Relaxed point defects in Te5Sr6As2Ca2 (R-3m)

Each is one defect in a periodic cell, named by the atoms that it adds and removes. Nearby atoms may have rearranged, and its site needn't be the most stable one. Unless it was free, the lattice is the bulk crystal's, which may come from another functional.

One Te vacancy (As14Ca14Sr42Te34), relaxed in r2SCAN+rVV10:
104
Lattice="9.4812 8.2109 0 -21.3326 -4.1055 0 -4.7406 -2.737 26.8389" pbc="T T T"
Te -21.329 -4.104 0.011
Te -14.224 0.002 0.011
Te -9.482 -0.003 0.011
Te -4.74 0 0.012
Te -7.112 4.105 0.012
Te -2.37 4.106 0.012
Te 2.37 4.105 0.012
Sr -18.957 -2.734 1.931
Sr -14.223 -2.734 1.925
Sr -11.851 1.369 1.92
Sr -7.113 1.366 1.926
Sr -2.367 1.368 1.925
Sr 0 5.468 1.931
Sr 4.735 5.477 1.931
Te -11.85 -1.364 3.846
Te -9.485 2.736 3.847
Te -4.74 2.737 3.838
Te 7.114 6.839 3.846
Te -16.575 -1.356 3.852
Te -7.13 -1.36 3.852
Te 0.002 2.716 3.852
Sr -4.747 -0.001 5.75
Sr -7.108 4.112 5.749
Sr -2.367 4.101 5.75
Sr -21.334 -4.143 5.775
Sr -14.188 0.018 5.775
Sr -9.513 0.02 5.775
Sr 2.37 4.105 5.751
Te -18.971 -2.747 7.66
Te -14.214 -2.727 7.66
Te -7.123 1.371 7.659
Te -2.367 1.358 7.659
Te -0.003 5.486 7.66
Te 4.753 5.471 7.66
Sr -11.851 -1.314 9.537
Sr -9.528 2.71 9.537
Sr 7.158 6.815 9.536
Sr -16.598 -1.375 9.561
Sr -7.103 -1.37 9.56
Sr -4.741 2.737 9.557
Sr -0.002 2.744 9.56
As -21.334 -4.103 11.427
As -14.223 -0.002 11.426
As -9.478 0 11.427
As -4.73 -0.004 11.423
As -7.12 4.099 11.423
As -2.372 4.116 11.423
As 2.37 4.105 11.432
Ca -18.963 -2.74 12.301
Ca -14.226 -2.739 12.296
Ca -11.852 1.369 12.296
Ca -7.107 1.366 12.297
Ca -2.37 1.373 12.296
Ca -0.002 5.476 12.3
Ca 4.743 5.475 12.3
Ca -21.334 -4.104 14.518
Ca -16.593 -4.106 14.517
Ca -14.222 -0.002 14.518
Ca -9.479 0.001 14.518
Ca -4.74 0 14.516
Ca -2.371 4.106 14.516
Ca 2.37 4.105 14.519
As -18.962 -2.738 15.393
As -14.222 -2.738 15.391
As -9.482 -2.737 15.393
As -11.852 1.368 15.388
As -7.109 1.369 15.391
As -2.372 1.37 15.391
As 4.741 5.475 15.392
Sr -23.703 -5.474 17.273
Sr -16.592 -1.37 17.274
Sr -11.851 -1.368 17.273
Sr -7.11 -1.368 17.273
Sr -9.481 2.737 17.273
Sr -4.74 2.737 17.273
Sr -0.001 2.738 17.273
Te -21.333 -4.105 19.181
Te -16.592 -4.106 19.182
Te -14.222 0 19.181
Te -9.481 0 19.181
Te -4.74 0 19.182
Te -2.371 4.106 19.182
Te 2.37 4.105 19.181
Sr -18.963 -2.737 21.096
Sr -14.222 -2.737 21.096
Sr -9.481 -2.737 21.096
Sr -11.851 1.368 21.096
Sr -7.111 1.368 21.096
Sr -2.37 1.369 21.096
Sr 4.741 5.474 21.096
Te -23.703 -5.474 23.015
Te -16.592 -1.368 23.015
Te -11.851 -1.369 23.016
Te -7.111 -1.368 23.016
Te -9.481 2.737 23.016
Te -4.741 2.737 23.015
Te 0 2.737 23.015
Sr -21.333 -4.106 24.931
Sr -16.593 -4.105 24.931
Sr -14.221 -0.001 24.931
Sr -9.481 0 24.932
Sr -4.74 0 24.931
Sr -2.37 4.105 24.931
Sr 2.371 4.106 24.931
